Relaxed structures: In0.75Ga0.25As/AlAs0.375Sb0.625 on In0.75Al0.25As(001)

Each layer is strained to the substrate's lattice, and an alloy is one quasirandom cell.

A superlattice of the two layers (Al24As35Ga5In19Sb13), relaxed in r2SCAN:
96
Lattice="8.4584 0 0 0 8.4584 0 0 0 35.8212" pbc="T T T"
In 4.195 0.001 0.587
Ga 4.194 4.219 0.605
In 0.036 0.069 0.706
In 0.033 4.166 0.708
As 6.302 0.01 2.149
As 2.252 4.229 2.142
As 6.208 4.22 2.064
As 2.161 0 2.23
In 2.204 2.135 3.729
In 6.254 2.134 3.682
In 6.278 6.325 3.669
In 2.188 6.324 3.754
As 8.445 2.128 5.126
As 8.431 6.336 5.173
As 4.243 2.118 5.38
As 4.27 6.345 5.392
Ga 4.253 0.018 6.741
In 8.431 0.025 6.7
Ga 4.253 4.216 6.734
In 8.432 4.21 6.698
As 2.216 0 8.129
As 2.207 4.231 8.102
As 6.238 0.099 8.219
As 6.249 4.139 8.191
In 2.169 2.132 9.671
Ga 6.281 2.138 9.656
In 2.182 6.328 9.674
In 6.286 6.332 9.66
As 8.348 2.117 11.031
As 8.454 6.348 11.12
As 4.335 2.206 11.204
As 4.245 6.25 11.302
In 8.417 0.024 12.635
In 8.423 4.21 12.632
In 4.271 0.024 12.705
Ga 4.271 4.205 12.691
As 2.2 4.206 14.055
As 2.094 0.016 14.153
As 6.265 4.228 14.175
As 6.366 8.456 14.277
In 2.133 6.315 15.643
In 2.112 2.138 15.67
In 6.347 2.139 15.788
In 6.334 6.315 15.798
As 0.056 2.133 17.313
As 4.174 2.118 17.287
As 0.069 6.321 17.292
As 4.168 6.337 17.315
Al 4.113 0.019 18.612
Al 4.113 4.207 18.623
Al 0.125 8.451 18.615
Al 0.126 4.234 18.65
As 2.127 0.012 20.094
Sb 6.34 0.011 20.055
As 2.133 4.214 20.111
Sb 6.334 4.216 20.071
Al 2.191 6.345 21.444
Al 2.124 2.111 21.502
Al 6.343 2.11 21.649
Al 6.24 6.346 21.598
As 0.034 2.113 22.934
As 4.199 2.112 22.934
As 4.179 6.345 22.95
Sb 0.025 6.344 23.005
Al 4.212 0.007 24.302
Al 4.211 4.22 24.304
Al 0.011 0.138 24.425
Al 0.011 4.09 24.426
Sb 2.153 0.045 25.945
Sb 6.302 0.042 25.949
Sb 2.151 4.183 25.951
Sb 6.303 4.185 25.954
Al 2.116 6.347 27.449
Al 6.346 6.347 27.497
Al 2.231 2.109 27.577
Al 6.213 2.11 27.617
Sb 0.024 2.101 29.06
As 4.191 2.11 29.064
Sb 4.201 6.347 29.055
Sb 0.035 6.357 29.068
Al 4.129 0.115 30.533
Al 4.131 4.113 30.517
Al 0.124 4.222 30.628
Al 0.118 0.007 30.679
As 2.165 4.19 32.032
Sb 6.32 4.187 32.02
As 2.183 0.037 32.076
Sb 6.294 0.04 32.074
Al 2.251 6.321 33.37
Al 2.142 2.137 33.491
Al 6.183 6.318 33.548
Al 6.339 2.14 33.675
Sb 0.034 6.345 34.828
As 0.055 2.12 34.885
As 4.191 2.214 34.945
As 4.168 6.24 34.946
